Relaxed surfaces of Y3Ni19B10 (C2/m)

Miller indices refer to the conventional cell with roughly a = 13.1 Å, b = 8.7 Å, c = 5.8 Å, beta = 91.3°. A slab's termination, or an adsorbate's site, needn't be the most stable one. Unless it was free, the lattice is the bulk crystal's, which may come from another functional.

A (001) slab (40 B, 76 Ni and 12 Y atoms), relaxed in r2SCAN:
128
Lattice="7.8368 0 0 -1.7557 14.4459 0 0 0 26.7592" pbc="T T F"
Ni 5.758 14.234 7.837
B 5.771 0.444 8.345
Y 4.018 2.64 8.297
Y -0.729 9.954 8.3
B 2.601 4.999 8.364
B 0.824 7.674 8.373
B 5.684 12.378 8.356
Ni 6.867 2.016 8.8
Ni 1.134 3.453 8.783
Ni 4.476 5.439 8.772
Ni 6.676 6.925 8.786
Ni 1.968 9.232 8.786
Ni 4.152 10.663 8.811
Ni -0.276 12.78 8.814
Ni 1.839 14.138 8.809
Ni 1.603 1.079 8.897
Ni 4.762 8.347 8.931
Ni 0.902 5.793 8.968
Ni 3.917 13.017 9.002
Ni 6.691 4.433 9.719
Ni 1.879 11.665 9.731
Ni 5.126 0.845 10.158
Ni 2.741 4.402 10.196
Ni 0.337 8.037 10.206
Ni 5.805 11.63 10.168
B 3.055 0.933 10.34
B 2.04 2.457 10.347
Y 2.903 7.122 10.32
B 6.135 8.143 10.373
B 5.093 9.711 10.363
B 5.892 2.72 10.486
B 4.792 4.366 10.483
B 1.091 9.943 10.496
B -0.005 11.602 10.497
Y 5.934 14.357 10.544
B 0.728 4.597 10.693
B -0.284 6.107 10.688
B 3.77 11.814 10.687
B 2.767 13.342 10.692
Ni 0.067 2.64 10.942
Ni 5.488 6.253 10.897
Ni 3.096 9.85 10.912
Ni 0.699 13.485 10.955
Ni 3.976 2.644 11.239
Ni -0.823 9.858 11.237
Ni 4.855 8.421 12.001
Ni 1.855 1.239 12.054
Ni 4.04 0.225 12.245
Ni 3.802 5.045 12.235
Ni 1.126 5.968 12.219
Ni 1.328 8.761 12.242
Ni 6.103 1.56 12.254
Ni 1.757 3.643 12.267
Ni -0.789 7.421 12.273
Ni 4.798 10.832 12.253
Ni -1.002 12.246 12.257
Ni 4.125 13.13 12.259
Y 6.624 4.399 12.708
Y 1.819 11.615 12.713
B 0.224 2.038 12.971
B 5.032 6.642 12.959
B 3.286 9.283 12.962
B 0.212 13.87 12.975
Ni 2.913 7.134 13.312
Ni 5.847 14.295 13.447
B 5.484 0.342 13.8
B 2.456 4.945 13.788
B 0.712 7.559 13.784
B 5.474 12.146 13.798
Y -0.895 9.814 14.046
Y 3.893 2.584 14.051
Ni 1.553 1.016 14.54
Ni 6.715 1.938 14.524
Ni 0.922 3.34 14.492
Ni 4.414 5.423 14.506
Ni 6.476 6.758 14.514
Ni 4.636 8.299 14.5
Ni 1.926 9.183 14.502
Ni 3.963 10.597 14.507
Ni -0.405 12.668 14.518
Ni 1.713 14.008 14.486
Ni 0.824 5.745 14.705
Ni 3.905 13.008 14.758
Ni 6.541 4.339 15.52
Ni 1.746 11.571 15.522
Ni 2.612 4.343 15.817
Ni 0.225 7.944 15.804
Ni 5.665 11.579 15.847
Ni 5.028 0.731 15.863
B 2.964 0.876 16.071
B 1.952 2.386 16.066
B 5.994 8.087 16.067
B 4.991 9.615 16.073
Y 2.827 7.073 16.215
B 5.724 2.617 16.276
B 4.624 4.263 16.273
B 0.928 9.827 16.262
B -0.168 11.487 16.263
B 0.64 4.526 16.412
B -0.375 6.05 16.419
B 3.668 11.718 16.397
B 2.626 13.286 16.387
Y 5.857 14.307 16.439
Ni -0.062 2.581 16.563
Ni 5.39 6.139 16.601
Ni 2.956 9.799 16.591
Ni 0.587 13.393 16.554
Ni 3.825 2.55 17.041
Ni -0.956 9.764 17.028
Ni 1.778 1.19 17.791
Ni 4.843 8.412 17.758
Ni 3.999 13.082 17.828
Ni 1.077 5.904 17.863
Ni 1.2 8.649 17.945
Ni 4.609 10.767 17.948
Ni 3.841 0.058 17.974
Ni 6.04 1.545 17.987
Ni 1.545 3.531 17.976
Ni 3.649 4.967 17.96
Ni 6.922 7.291 17.951
Ni -1.044 12.197 17.973
B 0.079 1.984 18.395
B 4.745 6.539 18.414
B 3.077 9.051 18.404
B 0.1 13.755 18.387
Y 6.499 4.343 18.463
Y 1.652 11.475 18.459
Ni 3.002 7.195 18.922
